Relaxed structures: Fm-3m Ir(100) on P213 ZrOS(100)

9 cells of Ir(100) on 2 of ZrOS(100), with [01-1] along [011]; the film is strained by −0.7% and −0.7% in the plane and +0.6% along its normal. The learned potential PET-MAD placed the film on the substrate, for up to three pairs of terminations. DFT then relaxed up to 6 Å on each side of the interface, with the rest of the substrate held and the rest of the film rigid, and the same atoms of each slab alone.

The interface (Ir63O28S28Zr28), relaxed in r2SCAN+rVV10:
147
Lattice="5.708 5.708 0 -5.708 5.708 0 0 0 46.08" pbc="T T F"
S -3.13 8.063 6.881
S 2.578 8.063 6.881
O -0.296 3.293 7.039
O -0.296 9.001 7.039
Zr 1.189 4.28 7.724
Zr 1.189 9.988 7.724
Zr -1.046 1.896 8.273
Zr -1.046 7.604 8.273
O -5.16 6.179 8.544
O 0.548 6.179 8.544
S -2.275 5.222 8.795
S 3.433 5.222 8.795
O -2.269 2.306 9.893
S 0.511 3.268 9.883
O -2.269 8.014 9.893
S 0.511 8.976 9.883
Zr -3.879 6.698 10.178
Zr 1.829 6.698 10.178
Zr -1.859 3.899 11.155
Zr 3.849 3.899 11.155
S -0.448 0.463 11.633
O -3.409 5.192 11.559
O 2.299 5.192 11.559
S -0.448 6.171 11.633
S 2.381 2.381 12.601
S 2.381 8.089 12.601
O -0.54 3.394 12.668
O -0.54 9.102 12.668
Zr -4.686 4.686 13.151
Zr 1.022 4.686 13.151
Zr -1.022 1.832 13.96
Zr -1.022 7.54 13.96
O 0.54 0.54 14.442
O 0.54 6.248 14.442
S -2.381 5.235 14.509
S 3.327 5.235 14.509
O -2.314 2.314 15.523
S 0.473 3.327 15.455
O -2.314 8.022 15.523
S 0.473 9.035 15.455
Zr -3.876 6.73 16.005
Zr 1.832 6.73 16.005
Zr -1.832 3.876 16.814
Zr 3.876 3.876 16.814
O -3.394 5.168 17.296
O 2.314 5.168 17.296
S -0.473 0.473 17.363
S -0.473 6.181 17.363
S 2.381 2.381 18.309
S 2.381 8.089 18.309
O -0.54 3.394 18.377
O -0.54 9.102 18.377
Zr -4.686 4.686 18.859
Zr 1.022 4.686 18.859
Zr -1.022 1.832 19.668
Zr -1.022 7.54 19.668
O 0.54 0.54 20.15
S -2.381 5.235 20.218
S 3.327 5.235 20.218
O 0.54 6.248 20.15
S 0.466 3.328 21.188
O -2.317 8.026 21.244
O 3.383 8.03 21.231
S 0.479 9.038 21.162
Zr -3.882 6.734 21.727
Zr 1.83 6.719 21.692
Zr -1.901 3.886 22.516
Zr -1.779 9.574 22.545
O 2.358 5.149 22.956
S -0.465 6.178 22.98
S 5.226 6.176 22.997
O -3.401 5.2 23.063
S 2.219 8.095 24.017
O -0.652 3.364 24.102
S -3.262 8.05 24.122
O -0.556 9.21 24.211
Zr 1 4.546 24.39
Zr -4.73 4.757 24.639
Zr -1.26 1.804 25.313
Zr -0.887 7.465 25.374
O 0.332 0.635 25.72
O 0.114 5.7 25.733
S 2.929 5.554 25.888
S -2.408 4.855 26.198
Ir 0.024 0.976 27.726
Ir -1.877 2.95 27.663
Ir 0.108 4.779 27.679
Ir -1.95 6.681 27.716
Ir 1.952 6.717 27.723
Ir -0.027 8.543 27.722
Ir 1.918 2.863 27.785
Ir -3.94 4.726 27.802
Ir 3.837 4.698 27.76
Ir 0.004 2.915 29.587
Ir 1.908 4.777 29.64
Ir 0.017 6.671 29.625
Ir 3.828 6.715 29.612
Ir -1.9 8.548 29.629
Ir 1.904 8.574 29.643
Ir -1.895 4.789 29.663
Ir -3.828 6.674 29.676
Ir -0.022 10.489 29.669
Ir 1.905 6.688 31.549
Ir -0.012 0.975 31.575
Ir -1.897 2.875 31.567
Ir 1.899 2.878 31.558
Ir -3.798 4.781 31.58
Ir 0.004 4.781 31.564
Ir 3.787 4.785 31.58
Ir -1.898 6.679 31.58
Ir 0 8.586 31.558
Ir 0 2.877 33.514
Ir -1.902 4.779 33.514
Ir 1.903 4.779 33.514
Ir -3.805 6.682 33.514
Ir 0 6.682 33.514
Ir 3.806 6.682 33.514
Ir -1.902 8.585 33.514
Ir 1.903 8.585 33.514
Ir 0 10.487 33.514
Ir 0 0.973 35.455
Ir -1.902 2.876 35.455
Ir 1.903 2.876 35.455
Ir -3.805 4.778 35.455
Ir 0 4.778 35.455
Ir 3.806 4.778 35.455
Ir -1.902 6.681 35.455
Ir 1.903 6.681 35.455
Ir 0 8.584 35.455
Ir 0.002 2.875 37.39
Ir -1.9 4.777 37.39
Ir 1.905 4.777 37.39
Ir -3.803 6.68 37.39
Ir 0.002 6.68 37.39
Ir 3.808 6.68 37.39
Ir -1.9 8.583 37.39
Ir 1.905 8.583 37.39
Ir 0.002 10.485 37.39
Ir 0.005 0.972 39.229
Ir -1.898 2.874 39.229
Ir 1.908 2.874 39.229
Ir -3.8 4.777 39.229
Ir 0.005 4.777 39.229
Ir 3.81 4.777 39.229
Ir -1.898 6.68 39.229
Ir 1.908 6.68 39.229
Ir 0.005 8.582 39.229

The strained slab of Fm-3m Ir(100) alone (Ir63), relaxed in r2SCAN+rVV10:
63
Lattice="5.708 5.708 0 -5.708 5.708 0 0 0 25.6" pbc="T T F"
Ir -0.03 0.969 7.056
Ir -1.933 2.872 7.056
Ir 1.873 2.872 7.056
Ir -3.835 4.775 7.056
Ir -0.03 4.775 7.056
Ir 3.776 4.774 7.056
Ir -1.933 6.677 7.056
Ir 1.872 6.677 7.056
Ir -0.03 8.58 7.056
Ir -0.03 2.872 8.914
Ir -1.933 4.775 8.914
Ir 1.873 4.775 8.914
Ir -3.835 6.677 8.914
Ir -0.03 6.678 8.914
Ir 3.775 6.677 8.914
Ir -1.932 8.58 8.914
Ir 1.873 8.58 8.914
Ir -0.03 10.483 8.914
Ir -0.03 0.969 10.85
Ir -1.932 2.872 10.85
Ir 1.873 2.872 10.85
Ir -3.835 4.775 10.85
Ir -0.03 4.775 10.85
Ir 3.775 4.775 10.85
Ir -1.933 6.677 10.85
Ir 1.873 6.678 10.85
Ir -0.03 8.58 10.85
Ir -0.031 2.873 12.8
Ir -1.933 4.775 12.8
Ir 1.872 4.775 12.8
Ir -3.836 6.678 12.8
Ir -0.03 6.678 12.8
Ir 3.775 6.678 12.8
Ir -1.933 8.581 12.8
Ir 1.872 8.581 12.8
Ir -0.03 10.483 12.8
Ir -0.03 0.969 14.74
Ir -1.933 2.872 14.74
Ir 1.872 2.872 14.74
Ir -3.836 4.774 14.74
Ir -0.031 4.774 14.74
Ir 3.775 4.774 14.74
Ir -1.933 6.677 14.74
Ir 1.872 6.677 14.74
Ir -0.031 8.58 14.74
Ir -0.029 2.871 16.676
Ir -1.931 4.773 16.676
Ir 1.874 4.773 16.676
Ir -3.834 6.676 16.676
Ir -0.029 6.676 16.676
Ir 3.777 6.676 16.676
Ir -1.931 8.579 16.676
Ir 1.874 8.579 16.676
Ir -0.029 10.481 16.676
Ir -0.026 0.968 18.515
Ir -1.929 2.87 18.515
Ir 1.877 2.87 18.515
Ir -3.831 4.773 18.515
Ir -0.026 4.773 18.515
Ir 3.779 4.773 18.515
Ir -1.929 6.676 18.515
Ir 1.877 6.676 18.515
Ir -0.026 8.578 18.515

The interface (Ir63O28S28Zr28), relaxed in r2SCAN+rVV10:
147
Lattice="5.708 5.708 0 -5.708 5.708 0 0 0 46.08" pbc="T T F"
O -4.871 6.284 6.94
O 0.837 6.284 6.94
S -2.281 5.129 7.038
S 3.427 5.129 7.038
Zr -0.854 1.415 7.108
Zr -0.854 7.123 7.108
S 0.43 3.29 8.045
S 0.43 8.998 8.045
O -2.413 8.038 8.089
O 3.295 8.038 8.089
Zr -3.823 6.669 8.578
Zr 1.885 6.669 8.578
Zr -1.813 3.849 9.353
Zr -1.813 9.557 9.353
S -0.495 0.503 9.803
S -0.495 6.211 9.803
O -3.371 5.128 9.878
O 2.337 5.128 9.878
O -0.539 3.416 10.947
S -3.315 8.073 10.899
S 2.393 8.073 10.899
O -0.539 9.124 10.947
Zr -4.658 4.66 11.416
Zr 1.05 4.66 11.416
Zr -1.022 1.832 12.204
Zr -1.022 7.54 12.204
O 0.54 0.54 12.687
O 0.54 6.248 12.687
S -2.381 5.235 12.754
S 3.327 5.235 12.754
S 0.473 3.327 13.7
S 0.473 9.035 13.7
O -2.314 2.314 13.767
O -2.314 8.022 13.767
Zr -3.876 6.73 14.249
Zr 1.832 6.73 14.249
Zr -1.832 3.876 15.058
Zr 3.876 3.876 15.058
O -3.394 5.168 15.541
O 2.314 5.168 15.541
S -0.473 0.473 15.608
S -0.473 6.181 15.608
S 2.381 2.381 16.554
O -0.54 3.394 16.621
S 2.381 8.089 16.554
O -0.54 9.102 16.621
Zr -4.686 4.686 17.103
Zr 1.022 4.686 17.103
Zr -1.022 1.832 17.912
Zr -1.022 7.54 17.912
O 0.54 0.54 18.395
O 0.54 6.248 18.395
S -2.381 5.235 18.462
S 3.327 5.235 18.462
S 0.473 3.327 19.408
S 0.473 9.035 19.408
O -2.314 2.314 19.475
O -2.314 8.022 19.475
Zr -3.876 6.73 19.957
Zr 1.832 6.73 19.957
Zr -1.819 3.885 20.786
Zr -1.792 9.54 20.806
O -3.416 5.145 21.212
O 2.318 5.141 21.196
S 5.229 6.113 21.222
S -0.489 6.193 21.294
S 2.317 8.063 22.23
S 2.357 2.381 22.343
O -0.517 3.4 22.418
O -0.518 9.086 22.406
Zr 1.054 4.751 22.742
Zr -4.676 4.719 22.832
Zr -1.115 1.69 23.432
Zr -1.054 7.52 23.735
O 0.467 0.604 24.085
S -2.425 5.168 24.082
O 0.44 6.18 24.118
S 3.227 5.099 24.154
O -2.077 2.301 24.954
S 0.509 9.082 25.226
Zr 2.01 6.965 25.336
Zr -3.749 6.665 25.493
O -2.075 7.738 25.501
S 0.272 3.543 26.268
Ir -1.64 7.363 27.627
Ir 0.266 9.267 27.61
Ir 0.247 1.617 27.715
Ir -1.685 3.544 27.748
Ir 2.15 3.569 27.731
Ir 0.264 5.474 27.707
Ir 4.037 5.465 27.743
Ir -3.559 5.438 27.785
Ir 2.158 7.331 27.853
Ir 0.238 3.546 29.643
Ir 2.147 5.425 29.635
Ir -1.657 5.468 29.587
Ir -3.558 7.362 29.603
Ir 0.2 7.361 29.576
Ir 4.064 7.351 29.643
Ir 2.137 9.248 29.617
Ir -1.651 9.252 29.564
Ir 0.234 11.147 29.582
Ir -1.661 3.553 31.538
Ir 4.052 5.437 31.535
Ir -3.561 5.454 31.537
Ir 0.24 5.459 31.544
Ir 2.137 7.344 31.544
Ir -1.665 7.355 31.534
Ir 0.257 1.64 31.555
Ir 2.151 3.541 31.551
Ir 0.247 9.251 31.553
Ir 0.245 3.545 33.488
Ir -1.658 5.448 33.488
Ir 2.148 5.448 33.488
Ir -3.561 7.351 33.488
Ir 0.245 7.351 33.488
Ir 4.05 7.351 33.488
Ir -1.658 9.253 33.488
Ir 2.148 9.253 33.488
Ir 0.245 11.156 33.488
Ir 0.245 1.642 35.428
Ir -1.658 3.545 35.428
Ir 2.147 3.545 35.428
Ir -3.56 5.447 35.428
Ir 0.245 5.447 35.428
Ir 4.05 5.447 35.428
Ir -1.658 7.35 35.428
Ir 2.148 7.35 35.428
Ir 0.245 9.252 35.428
Ir 0.247 3.543 37.364
Ir -1.656 5.446 37.364
Ir 2.149 5.446 37.364
Ir -3.559 7.349 37.364
Ir 0.247 7.349 37.364
Ir 4.052 7.349 37.364
Ir -1.656 9.252 37.364
Ir 2.149 9.252 37.364
Ir 0.247 11.154 37.364
Ir 0.249 1.641 39.203
Ir -1.653 3.543 39.203
Ir 2.152 3.543 39.203
Ir -3.556 5.446 39.203
Ir 0.249 5.446 39.203
Ir 4.055 5.446 39.203
Ir -1.653 7.348 39.203
Ir 2.152 7.348 39.203
Ir 0.249 9.251 39.203

The interface (Ir63O28S28Zr28), relaxed in r2SCAN+rVV10:
147
Lattice="5.708 5.708 0 -5.708 5.708 0 0 0 48" pbc="T T F"
S -0.158 0.614 7.264
S -0.158 6.322 7.264
O -0.412 3.346 8.282
O -0.412 9.054 8.282
Zr 0.767 4.808 8.815
Zr 0.767 10.515 8.815
Zr -0.911 1.88 9.442
Zr -0.911 7.588 9.442
S -2.48 5.301 9.795
S 3.228 5.301 9.795
O 0.475 0.588 10.171
O 0.475 6.296 10.171
O -2.372 2.386 10.914
O -2.372 8.094 10.914
S 0.463 3.357 11.075
S 0.463 9.065 11.075
Zr -3.829 6.763 11.567
Zr 1.879 6.763 11.567
Zr -1.824 3.859 12.308
Zr -1.824 9.567 12.308
O -3.378 5.158 12.791
O 2.33 5.158 12.791
S -0.499 6.185 12.908
S 5.209 6.185 12.908
S 2.381 2.381 13.824
S 2.381 8.089 13.824
O -0.54 3.394 13.892
O -0.54 9.102 13.892
Zr -4.686 4.686 14.374
Zr 1.022 4.686 14.374
Zr -1.022 1.832 15.183
Zr -1.022 7.54 15.183
O 0.54 0.54 15.665
S -2.381 5.235 15.733
S 3.327 5.235 15.733
O 0.54 6.248 15.665
O -2.314 2.314 16.746
S 0.473 3.327 16.678
O -2.314 8.022 16.746
S 0.473 9.035 16.678
Zr -3.876 6.73 17.228
Zr 1.832 6.73 17.228
Zr -1.832 3.876 18.037
Zr 3.876 3.876 18.037
O -3.394 5.168 18.519
O 2.314 5.168 18.519
S -0.473 0.473 18.587
S -0.473 6.181 18.587
S 2.381 2.381 19.532
S 2.381 8.089 19.532
O -0.54 3.394 19.6
O -0.54 9.102 19.6
Zr -4.686 4.686 20.082
Zr 1.022 4.686 20.082
Zr -1.022 1.832 20.891
Zr -1.022 7.54 20.891
O 0.54 0.54 21.373
S -2.381 5.235 21.441
S 3.327 5.235 21.441
O 0.54 6.248 21.373
S 0.472 3.328 22.419
O 3.381 8.03 22.398
O -2.346 8.053 22.446
S 0.477 9.044 22.416
Zr 1.849 6.73 22.893
Zr -3.879 6.729 22.977
Zr -1.924 3.895 23.694
Zr -1.783 9.535 23.812
S -0.586 6.247 24.097
O 2.408 5.187 24.218
S 5.241 6.159 24.313
O -3.419 5.194 24.372
S 2.362 8.044 25.162
O -0.706 3.467 25.271
S -3.332 8.075 25.299
Zr 0.876 4.75 25.492
O -0.599 9.15 25.574
Zr 0.955 10.37 25.904
Zr -1.093 1.884 26.629
O 0.405 6.196 26.752
Zr -1.09 7.435 26.814
O 0.086 0.339 27.137
S 0.697 3.4 27.614
S 1.657 8.505 27.939
Ir -0.148 0.656 29.23
Ir -2.06 2.574 29.182
Ir 1.831 2.571 29.323
Ir -0.221 4.547 29.328
Ir 3.636 4.503 29.345
Ir -3.929 4.58 29.317
Ir -2.047 6.437 29.295
Ir 1.75 6.383 29.321
Ir -0.211 8.333 29.27
Ir -0.185 2.585 31.162
Ir -2.072 4.512 31.211
Ir 1.74 4.517 31.196
Ir -3.981 6.421 31.201
Ir -0.159 6.416 31.197
Ir 3.649 6.414 31.161
Ir -2.051 8.318 31.206
Ir 1.741 8.322 31.22
Ir -0.152 10.233 31.208
Ir -0.167 0.716 33.124
Ir -2.064 2.61 33.126
Ir 1.731 2.62 33.139
Ir -3.968 4.511 33.142
Ir -0.169 4.509 33.107
Ir 3.644 4.517 33.117
Ir -2.07 6.422 33.119
Ir 1.742 6.416 33.12
Ir -0.152 8.324 33.146
Ir -0.163 2.612 35.071
Ir -2.066 4.515 35.071
Ir 1.739 4.515 35.071
Ir -3.969 6.418 35.071
Ir -0.163 6.418 35.071
Ir 3.642 6.418 35.071
Ir -2.066 8.32 35.071
Ir 1.739 8.32 35.071
Ir -0.163 10.223 35.071
Ir -0.163 0.709 37.011
Ir -2.066 2.611 37.011
Ir 1.739 2.611 37.011
Ir -3.969 4.514 37.011
Ir -0.163 4.514 37.011
Ir 3.642 4.514 37.011
Ir -2.066 6.417 37.011
Ir 1.739 6.417 37.011
Ir -0.163 8.319 37.011
Ir -0.162 2.61 38.947
Ir -2.064 4.513 38.947
Ir 1.741 4.513 38.947
Ir -3.967 6.416 38.947
Ir -0.162 6.416 38.947
Ir 3.644 6.416 38.947
Ir -2.064 8.318 38.947
Ir 1.741 8.318 38.947
Ir -0.162 10.221 38.947
Ir -0.159 0.707 40.786
Ir -2.062 2.61 40.786
Ir 1.744 2.61 40.786
Ir -3.964 4.513 40.786
Ir -0.159 4.513 40.786
Ir 3.646 4.512 40.786
Ir -2.062 6.415 40.786
Ir 1.744 6.415 40.786
Ir -0.159 8.318 40.786
